Relaxed structures from a DFT study of the gas-phase ligand exchange Al(CH3)3 + BH3 → AlH(CH3)2 + BH2CH3

They can include metastable forms and fragments. Learned potentials proposed many of the starting structures.

The products' complex (1 Al, 1 B, 3 C and 12 H atoms, singlet), relaxed in ωB97X-D3(BJ):
17
pbc="F F F"
Al -0.142 0.199 0.774
C 1.682 -0.124 1.36
H 2.332 -0.463 0.538
H 2.13 0.789 1.787
H 1.715 -0.893 2.151
C 0.514 -0.638 -2.417
H 0.202 -1.589 -2.879
H 1.518 -0.794 -1.99
H 0.615 0.093 -3.236
C -1.638 0.795 1.859
H -2.562 0.895 1.267
H -1.841 0.089 2.683
H -1.43 1.773 2.325
B -0.567 -0.146 -1.349
H -1.704 0.061 -1.689
H -0.654 -1.006 -0.384
H -0.171 0.958 -0.8

An intermediate (1 Al, 1 B, 3 C and 12 H atoms, singlet), relaxed in ωB97X-D3(BJ):
17
pbc="F F F"
Al 0.254 0.188 0.407
C 2.122 -0.352 0.375
H 2.702 0.253 -0.343
H 2.25 -1.411 0.098
H 2.595 -0.208 1.362
C -0.411 1.927 0.96
H 0.174 2.748 0.512
H -0.335 2.045 2.055
H -1.469 2.073 0.689
C -0.574 -0.584 -1.443
H 0.244 -1.214 -1.82
H -1.406 -0.631 -2.158
H -0.254 0.48 -1.572
B -1.365 -1.199 -0.076
H -0.662 -1.154 1.005
H -1.497 -2.384 -0.221
H -2.369 -0.575 0.17
